Relaxed surfaces of Al17P18H3 (R3m)

Miller indices refer to the conventional cell with roughly a = 11.6 Å, c = 19.1 Å. A slab's termination, or an adsorbate's site, needn't be the most stable one. Unless it was free, the lattice is the bulk crystal's, which may come from another functional.

A (11-20) slab (34 Al, 6 H and 36 P atoms), relaxed in r2SCAN with the first 26 atoms held:
76
Lattice="9.261 0 0 3.8988 13.8722 0 0 0 24.6761" pbc="T T F"
P 7.102 0.847 10.033
P 9.052 7.783 11.659
Al 3.002 1.538 11.816
P 4.649 3.274 11.816
P 8.48 4.03 11.805
Al 7.352 6.107 11.797
Al 1.996 6.913 11.799
P 3.578 8.68 11.805
Al 6.318 11.599 11.781
P 4.148 12.512 11.821
P 7.978 13.292 11.838
Al 6.827 2.33 11.868
Al 11.725 10.801 11.897
H 8.97 8.636 12.779
Al 0 0 13.755
P 7.079 0.945 13.755
P 1.644 1.733 13.755
Al 9.827 3.85 13.755
Al 4.386 4.624 13.755
P 2.212 5.585 13.755
P 6.039 6.366 13.755
Al 4.891 8.442 13.755
H 7.743 9.801 13.755
P 6.417 10.282 13.755
P 10.329 10.888 13.755
Al 9.39 13.016 13.755
H 5.561 2.927 7.47
P 4.268 3.464 7.693
P 8.63 4.094 7.778
P 9.044 8.031 7.761
P 3.708 8.646 7.815
P 4.132 12.61 7.821
P 8.078 13.28 7.836
H 7.472 3.46 8.302
Al 3.33 1.481 8.36
Al 7.872 6.168 8.384
Al 11.155 7.367 8.387
Al 12.214 10.728 8.416
Al 6.262 11.983 8.395
H 6.946 1.605 8.853
Al 9.81 3.887 9.812
Al 4.42 4.549 9.782
P 6.028 6.339 9.833
Al 4.924 8.469 9.822
Al 8.795 9.238 9.756
Al 3.925 13.8 9.84
P 1.596 1.739 9.9
P 2.255 5.571 9.864
P 6.612 10.19 9.872
P 10.415 10.973 9.894
Al 9.276 13.059 9.852
H 9.011 8.418 14.647
Al 2.967 1.528 15.745
Al 6.826 2.236 15.749
P 4.658 3.244 15.686
P 8.452 4.005 15.7
P 3.557 8.672 15.711
Al 11.69 10.811 15.661
P 4.148 12.515 15.705
P 7.979 13.294 15.687
Al 7.319 6.09 15.778
Al 2.017 6.841 15.793
Al 6.32 11.573 15.786
P 9.07 7.736 15.883
Al 9.163 0.415 17.183
Al 10.254 3.752 17.183
Al 4.307 4.988 17.203
Al 5.372 8.392 17.157
Al 8.71 9.716 17.154
Al 9.769 13.035 17.173
P 6.568 10.271 17.729
P 10.538 10.951 17.736
P 7.038 1.05 17.771
P 1.739 1.669 17.759
P 2.191 5.616 17.794
P 6.101 6.3 17.773

A (11-20) slab (34 Al, 6 H and 36 P atoms), relaxed in r2SCAN:
76
Lattice="9.261 0 0 3.8988 13.8722 0 0 0 23.932" pbc="T T F"
P 7.066 0.686 6.487
P 1.669 1.723 6.99
P 2.103 5.704 6.951
P 6.118 6.292 6.99
P 6.545 10.258 6.996
P 10.491 10.835 7.002
H 6.712 1.862 7.198
Al 4.229 5.116 7.514
Al 9.703 12.922 7.496
Al 9.122 0.433 7.554
Al 10.184 3.829 7.624
Al 5.373 8.373 7.596
Al 8.659 9.595 7.594
H 5.823 2.929 8.942
Al 2.901 1.484 8.963
P 4.466 3.322 9.025
P 8.371 3.899 9.03
Al 7.383 6.033 8.987
Al 11.183 6.881 8.983
Al 11.728 10.745 9.005
Al 6.313 11.509 8.973
P 4.126 12.501 9.037
P 7.971 13.276 9.04
P 8.998 7.828 9.077
P 3.572 8.634 9.077
H 6.976 1.591 9.946
Al 9.749 3.816 10.927
P 1.627 1.698 10.972
Al 4.346 4.615 11.041
P 2.173 5.54 10.963
P 6.009 6.311 10.961
Al 4.928 8.436 11.032
Al 8.741 9.221 10.99
P 6.565 10.19 10.977
P 10.41 10.915 11.002
Al 9.268 12.991 11.031
Al 3.938 13.795 11.033
P 7.078 0.796 11.111
P 9.027 7.732 12.821
Al 2.978 1.5 12.9
Al 6.792 2.285 12.942
P 8.461 3.979 12.93
Al 7.318 6.055 12.901
Al 1.989 6.859 12.899
Al 6.295 11.552 12.891
P 4.616 3.254 12.955
P 3.576 8.634 12.96
Al 11.698 10.752 13.005
P 4.122 12.476 12.969
P 7.959 13.247 12.971
H 8.925 8.527 13.986
P 7.049 0.892 14.855
P 1.623 1.698 14.855
Al 9.778 3.809 14.927
P 2.177 5.564 14.895
P 6.022 6.34 14.892
P 6.415 10.258 14.907
P 10.32 10.835 14.902
Al 9.332 12.969 14.945
Al 13.132 13.817 14.949
Al 4.363 4.573 14.959
Al 4.85 8.42 14.969
H 7.773 9.865 14.99
Al 3.424 1.437 16.336
Al 6.71 2.659 16.338
Al 12.133 10.765 16.308
Al 7.754 5.986 16.436
Al 11.071 7.369 16.378
Al 6.178 12.052 16.418
H 8.661 8.798 16.734
P 4.595 3.322 16.936
P 8.541 3.899 16.93
P 3.618 8.659 16.942
P 8.067 13.228 16.942
P 4.052 12.64 16.981
P 9.015 7.622 17.445

A (10-10) slab (68 Al, 12 H and 72 P atoms), relaxed in r2SCAN with the first 58 atoms held:
152
Lattice="11.6373 0 0 0 19.1211 0 0 0 26.3401" pbc="T T F"
Al 0 0 11.447
Al 3.845 0.016 11.408
Al 7.793 0.016 11.408
P 0 2.4 11.447
P 3.901 2.386 11.447
P 7.736 2.386 11.447
Al 3.931 6.39 11.437
Al 7.706 6.39 11.437
P 0 8.635 11.447
Al 0 12.747 11.447
P 0 15.136 11.447
P 3.868 15.133 11.429
P 7.769 15.133 11.429
P 3.869 8.76 11.466
P 7.769 8.76 11.466
Al 3.862 12.763 11.497
Al 7.775 12.763 11.497
H 0.977 6.065 12.011
H 10.66 6.065 12.011
P 5.819 18.25 12.386
Al 1.858 9.532 12.52
Al 9.779 9.532 12.52
Al 5.819 15.864 12.546
Al 1.958 3.117 12.578
Al 9.679 3.117 12.578
P 5.819 5.558 12.573
Al 5.819 9.556 12.568
P 1.934 11.932 12.564
P 5.819 11.948 12.567
P 9.703 11.932 12.564
Al 1.939 15.93 12.567
Al 9.698 15.93 12.567
P 1.939 18.322 12.567
P 9.698 18.322 12.567
Al 5.819 3.158 12.661
P 2.097 5.502 12.658
P 9.541 5.502 12.658
H 5.819 18.813 13.679
Al 1.888 0.016 14.797
Al 9.749 0.016 14.797
P 5.819 2.261 14.807
P 1.95 2.386 14.826
P 9.687 2.386 14.826
Al 5.819 6.373 14.807
P 1.951 8.76 14.788
P 5.819 8.763 14.807
P 9.686 8.76 14.788
Al 5.819 12.747 14.807
Al 1.974 12.763 14.767
Al 9.663 12.763 14.767
P 1.918 15.133 14.806
P 5.819 15.148 14.807
P 9.719 15.133 14.806
Al 1.957 6.39 14.856
Al 9.681 6.39 14.856
H 4.842 18.813 15.371
H 6.795 18.813 15.371
P 0 11.876 15.745
H 5.819 14.136 7.649
P 5.819 15.545 7.818
P 1.956 2.456 7.921
P 5.819 2.483 7.938
P 9.681 2.456 7.921
P 1.937 15.24 7.93
P 9.7 15.24 7.93
P 1.92 8.862 7.951
P 5.819 8.88 7.959
P 9.718 8.862 7.951
Al 1.944 0.313 8.571
Al 5.819 0.326 8.567
Al 9.694 0.313 8.571
Al 1.964 6.724 8.584
Al 5.819 6.726 8.598
Al 9.673 6.724 8.584
H 4.811 12.487 8.597
H 6.826 12.487 8.597
Al 1.88 13.098 8.588
Al 9.757 13.098 8.588
P 0 5.439 8.95
Al 0 3.007 9.102
Al 3.883 3.08 9.147
Al 7.755 3.08 9.147
Al 0 15.836 9.143
Al 3.893 15.843 9.117
Al 7.745 15.843 9.117
P 3.884 5.533 9.189
P 7.753 5.533 9.189
Al 0 9.429 9.243
Al 3.859 9.433 9.157
Al 7.778 9.433 9.157
P 0 11.897 9.201
P 0 18.283 9.19
P 3.875 18.283 9.175
P 7.763 18.283 9.175
P 3.743 11.868 9.279
P 7.894 11.868 9.279
H 0 5.833 10.313
Al 3.961 3.187 15.848
Al 7.676 3.187 15.848
Al 0 3.208 15.889
P 0 5.6 15.925
P 3.89 5.584 15.939
P 7.747 5.584 15.939
Al 0 9.492 15.875
Al 3.878 9.582 15.883
Al 7.759 9.582 15.883
P 3.872 11.973 15.948
P 7.765 11.973 15.948
Al 3.857 15.892 15.919
Al 7.78 15.892 15.919
P 0 18.334 15.94
Al 0 15.937 15.981
P 3.718 18.28 16.038
P 7.919 18.28 16.038
H 0 12.378 17.066
P 3.895 8.73 18.143
P 7.742 8.73 18.143
P 0 2.393 18.157
P 3.879 2.39 18.15
P 7.759 2.39 18.15
Al 0 6.321 18.229
Al 3.894 6.29 18.229
Al 7.743 6.29 18.229
P 0 8.796 18.17
P 0 15.041 18.171
P 3.844 15.132 18.197
P 7.793 15.132 18.197
Al 3.902 12.704 18.253
Al 7.736 12.704 18.253
Al 0 19.07 18.251
Al 3.853 19.084 18.308
Al 7.784 19.084 18.308
Al 1.943 3.56 18.744
Al 9.694 3.56 18.744
Al 5.819 9.916 18.744
Al 5.819 3.543 18.761
Al 1.982 9.885 18.791
Al 9.655 9.885 18.791
Al 1.844 16.305 18.752
Al 5.819 16.273 18.759
Al 9.793 16.305 18.752
H 1.008 12.449 19.07
H 10.63 12.449 19.07
P 1.94 5.708 19.416
P 5.819 5.685 19.448
P 9.697 5.708 19.416
P 5.819 12.053 19.432
P 5.819 18.422 19.421
P 1.921 18.445 19.468
P 9.716 18.445 19.468
P 2.179 11.954 19.7
P 9.458 11.954 19.7

A (01-12) slab (34 Al, 6 H and 36 P atoms), relaxed in r2SCAN with the first 27 atoms held:
76
Lattice="9.261 0 0 0 11.6373 0 0 0 27.2056" pbc="T T F"
Al 9.214 3.862 11.543
Al 9.214 7.775 11.543
Al 0 0 11.566
P 2.159 3.722 12.412
P 2.159 7.915 12.412
P 2.182 0 12.511
Al 6.259 1.939 13.104
Al 6.319 5.819 13.071
Al 6.259 9.698 13.104
P 7.617 0 13.299
P 7.632 3.868 13.31
H 2.24 4.842 13.266
H 2.24 6.795 13.266
P 7.632 7.769 13.31
Al 2.434 1.888 13.896
Al 2.434 9.749 13.896
H 3.468 5.819 14.43
P 4.612 1.939 14.839
P 4.612 9.698 14.839
P 4.793 5.819 14.912
Al 8.695 0 15.415
Al 8.746 3.961 15.431
Al 8.746 7.677 15.431
P 0.881 5.819 15.518
P 0.781 1.95 15.596
P 0.781 9.687 15.596
Al 4.875 0 16.19
H 5.754 0 7.093
Al 4.704 4.542 7.557
Al 4.704 7.094 7.557
P 7.036 0 7.706
P 6.82 3.824 7.723
P 6.82 7.813 7.726
P 2.959 11.636 8.493
P 2.723 3.822 8.611
P 2.724 7.814 8.611
Al 1.619 1.768 8.984
Al 1.595 5.818 8.98
Al 6.867 5.817 9.043
Al 1.618 9.867 8.985
Al 6.804 1.884 9.064
Al 6.803 9.754 9.066
P 8.949 1.928 10.205
P 8.95 5.819 10.23
P 8.948 9.709 10.205
Al 3.845 0.001 10.761
Al 3.913 3.847 10.798
Al 3.913 7.788 10.8
P 5.244 1.916 10.918
P 5.229 5.817 10.91
P 5.242 9.721 10.92
Al 4.913 3.842 16.167
Al 4.903 7.776 16.275
P 7.029 3.875 17.073
P 7.071 0.003 17.18
P 7.112 7.724 17.21
Al 1.939 2.035 17.686
Al 1.777 5.706 17.689
P 3.314 3.909 17.84
Al 1.795 9.687 17.791
P 3.164 0.013 17.885
P 3.141 7.707 17.887
Al 7.271 2.01 18.518
Al 7.397 5.713 18.585
Al 7.406 9.679 18.618
P 0.21 2.827 19.181
P 0.288 5.048 19.436
Al 4.92 3.902 19.538
Al 4.837 7.743 19.511
Al 4.867 11.631 19.504
P 0.286 9.576 19.562
H 0.34 10.947 19.944
P 5.81 1.929 20.346
P 5.755 9.692 20.326
P 5.827 5.837 20.356
H 0.523 2.363 20.478

A (10-11) slab (34 Al, 6 H and 36 P atoms), relaxed in r2SCAN with the first 41 atoms held:
76
Lattice="9.261 0 0 -1.9494 9.0535 0 0 0 31.658" pbc="T T F"
P 1.283 1.471 11.453
P 3.718 4.476 11.471
P 6.143 7.489 11.453
Al 9.221 0.033 12.782
Al 2.36 3.081 12.831
Al 4.796 6.098 12.831
Al 5.315 0.649 13.301
Al 7.796 3.721 13.301
Al 0.976 6.691 13.329
P 7.521 1.405 13.753
P 0.714 4.41 13.947
P 3.15 7.428 13.947
P 3.734 1.999 14.441
P 6.143 4.983 14.441
P -0.676 8.025 14.448
H 7.602 1.339 15.159
Al 2.42 0.562 15.782
Al 7.271 6.569 15.782
Al 4.848 3.564 15.876
Al 0.994 4.25 16.299
Al 3.366 7.188 16.299
H 7.602 0.084 16.656
H 8.83 1.604 16.656
P 3.164 4.924 16.917
P 0.895 1.973 16.965
P 5.572 7.764 16.965
P 6.243 2.437 17.355
P -0.666 5.511 17.43
P 1.784 8.545 17.43
Al 4.848 1.176 18.722
Al 7.182 4.067 18.722
Al 0.41 7.148 18.776
Al 0.994 1.713 19.324
Al 3.413 4.723 19.273
Al 5.846 7.722 19.324
P 3.164 2.438 19.88
P 5.594 5.447 19.88
P -1.236 8.477 19.891
P 6.143 0.01 20.369
P 8.595 3.046 20.369
P 1.769 6.051 20.387
H 1.479 0.212 7.8
H 7.416 7.563 7.8
P 2.9 0.238 7.91
P 7.689 6.169 7.91
Al 6.692 2.075 8.002
Al 2.796 2.5 8.113
P 4.96 3.474 8.076
Al 5.456 5.794 8.113
P 1.182 4.025 8.41
P 3.626 7.051 8.41
P 8.328 0.753 8.494
Al -0.029 2.586 9.818
Al 2.356 5.576 9.77
Al 4.777 8.537 9.818
Al 2.909 0.112 10.286
Al 7.815 6.186 10.286
Al 5.36 3.151 10.504
P 5.088 0.847 10.951
P 7.554 3.901 10.951
P 0.723 6.896 10.979
Al 7.328 1.561 21.692
Al 0.487 4.561 21.832
Al 2.955 7.617 21.832
Al -0.85 8.166 22.143
Al 3.456 2.299 22.176
Al 5.792 5.191 22.176
P 5.676 2.895 22.741
P 3.13 0.016 22.978
P 7.955 5.99 22.978
P 8.644 0.498 23.401
P 1.948 3.618 23.457
P 4.185 6.388 23.457
Al 1.426 1.455 23.72
Al 6.19 7.353 23.72
H 5.761 2.827 24.148
